Relaxed structures: F-43m SiGe(110) on Pnma GdScO3(100)

2 cells of SiGe(110) on 1 of GdScO3(100), with [001] along [001]; the film is strained by +1.1% and −1.4% in the plane and +0.4% along its normal. The learned potential PET-MAD placed the film on the substrate, for up to three pairs of terminations. DFT then relaxed up to 6 Å on each side of the interface, with the rest of the substrate held and the rest of the film rigid, and the same atoms of each slab alone.

The interface (Gd14Ge24H4O42Sc14Si24), relaxed in r2SCAN+rVV10:
122
Lattice="5.4513 0 0 0 7.9097 0 0 0 57.6" pbc="T T F"
O 3.458 0.139 7.187
O 3.458 3.818 7.186
O 0.577 1.98 7.632
Gd 2.818 5.934 7.866
Sc 5.276 0.117 8.039
Sc 5.275 3.841 8.038
Gd 2.663 1.981 8.18
O 4.933 5.934 8.204
O 1.576 4.501 9.129
O 1.577 7.364 9.129
O 4.427 0.512 9.782
O 4.426 3.441 9.781
O 2.001 1.978 10.455
Gd 0.15 5.933 10.456
Sc 2.69 0.018 10.807
Sc 2.69 3.937 10.808
O 3.405 5.933 11.049
Gd 5.339 1.978 11.198
O 1.065 4.496 11.96
O 1.067 7.369 11.961
O 3.767 0.512 12.552
O 3.767 3.443 12.552
Gd 2.626 5.932 13.307
O 0.68 1.977 13.366
Sc 0 0 13.665
Sc 0 3.955 13.665
Gd 2.825 1.977 14.023
O 4.771 5.932 13.964
O 1.685 4.467 14.778
O 1.685 7.398 14.778
O 4.41 0.512 15.422
O 4.41 3.443 15.422
O 2.046 1.977 16.236
Gd 0.1 5.932 16.177
Sc 2.726 0 16.535
Sc 2.726 3.955 16.535
O 3.406 5.932 16.834
Gd 5.352 1.977 16.893
O 1.041 4.467 17.648
O 1.041 7.398 17.648
O 3.767 0.512 18.292
O 3.767 3.443 18.292
Gd 2.626 5.932 19.047
O 0.68 1.977 19.106
Sc 0 0 19.405
Sc 0 3.955 19.405
O 4.771 5.932 19.705
Gd 2.825 1.977 19.763
O 1.685 4.467 20.519
O 1.685 7.398 20.519
O 4.419 0.522 21.132
O 4.421 3.438 21.142
O 2.096 1.978 22.032
Gd 0.078 5.935 22.086
Sc 2.74 3.963 22.195
Sc 2.745 7.894 22.196
O 3.308 5.927 22.459
Gd 5.363 1.975 22.604
O 1.147 4.371 23.427
O 1.145 7.509 23.414
O 3.835 0.454 23.947
O 3.811 3.513 23.989
O 4.94 5.94 24.619
Gd 2.693 5.887 24.681
O 0.496 1.974 24.777
Gd 2.628 1.952 25.082
Sc 5.439 7.838 25.135
Sc 5.432 4.03 25.164
O 1.853 4.085 26.131
O 1.859 7.636 26.109
Ge 4.044 1.821 27.533
Si 2.635 3.912 27.642
Ge 4.159 5.755 27.553
Si 2.659 7.684 27.619
Ge 1.178 3.789 29.541
Ge 1.193 7.732 29.528
Si 5.278 1.806 29.559
Si 5.286 5.767 29.613
Ge 3.919 1.803 31.527
Si 2.554 3.776 31.51
Ge 3.901 5.763 31.544
Si 2.551 7.746 31.51
Si 5.287 1.808 33.487
Ge 1.192 3.785 33.487
Si 5.287 5.763 33.487
Ge 1.192 7.74 33.487
Si 2.561 3.785 35.45
Si 2.561 7.74 35.45
Ge 3.918 1.808 35.45
Ge 3.918 5.763 35.45
Si 5.287 1.808 37.413
Ge 1.192 3.785 37.414
Si 5.287 5.763 37.413
Ge 1.192 7.74 37.414
Ge 3.918 1.808 39.377
Si 2.561 3.785 39.377
Ge 3.918 5.763 39.377
Si 2.561 7.74 39.377
Si 5.287 1.808 41.34
Ge 1.192 3.785 41.34
Si 5.287 5.763 41.34
Ge 1.192 7.74 41.34
Ge 3.918 1.808 43.303
Si 2.561 3.785 43.303
Ge 3.918 5.763 43.303
Si 2.561 7.74 43.303
Si 5.287 1.811 45.265
Ge 1.194 3.788 45.264
Si 5.287 5.766 45.265
Ge 1.194 7.743 45.264
Ge 3.921 1.813 47.226
Si 2.564 3.791 47.228
Ge 3.921 5.768 47.226
Si 2.564 7.746 47.228
Si 5.297 1.818 49.173
Ge 1.175 3.796 49.16
Si 5.297 5.773 49.173
Ge 1.175 7.751 49.16
H 4.404 1.82 50.37
H 2.084 3.798 50.401
H 4.404 5.774 50.37
H 2.084 7.753 50.401

The strained slab of F-43m SiGe(110) alone (Ge24H4Si24), relaxed in r2SCAN+rVV10:
52
Lattice="5.4513 0 0 0 7.9097 0 0 0 38.4" pbc="T T F"
Ge 4.148 1.775 7.648
Ge 4.148 5.729 7.648
Si 2.974 3.752 8.402
Si 2.974 7.707 8.402
Si 5.246 1.774 9.85
Si 5.246 5.729 9.85
Ge 1.163 3.752 9.912
Ge 1.163 7.706 9.912
Ge 3.927 1.774 11.86
Si 2.558 3.751 11.891
Ge 3.926 5.728 11.86
Si 2.558 7.706 11.892
Si 5.275 1.772 13.848
Ge 1.18 3.749 13.848
Si 5.275 5.727 13.848
Ge 1.18 7.704 13.848
Ge 3.906 1.772 15.811
Si 2.55 3.749 15.811
Ge 3.906 5.727 15.811
Si 2.55 7.704 15.811
Si 5.275 1.772 17.774
Ge 1.18 3.749 17.774
Si 5.275 5.727 17.774
Ge 1.18 7.704 17.774
Ge 3.906 1.772 19.738
Si 2.55 3.749 19.737
Ge 3.906 5.727 19.738
Si 2.55 7.704 19.737
Si 5.275 1.772 21.701
Ge 1.18 3.749 21.701
Si 5.275 5.727 21.701
Ge 1.18 7.704 21.701
Ge 3.906 1.772 23.664
Si 2.55 3.749 23.664
Ge 3.906 5.727 23.664
Si 2.55 7.704 23.664
Si 5.275 1.775 25.626
Ge 1.182 3.752 25.625
Si 5.275 5.73 25.626
Ge 1.182 7.707 25.625
Ge 3.909 1.777 27.587
Si 2.552 3.756 27.588
Ge 3.909 5.732 27.587
Si 2.552 7.71 27.588
Si 5.285 1.782 29.534
Ge 1.163 3.76 29.521
Si 5.285 5.737 29.534
Ge 1.163 7.715 29.521
H 4.392 1.784 30.731
H 4.392 5.739 30.731
H 2.072 3.762 30.762
H 2.072 7.717 30.762
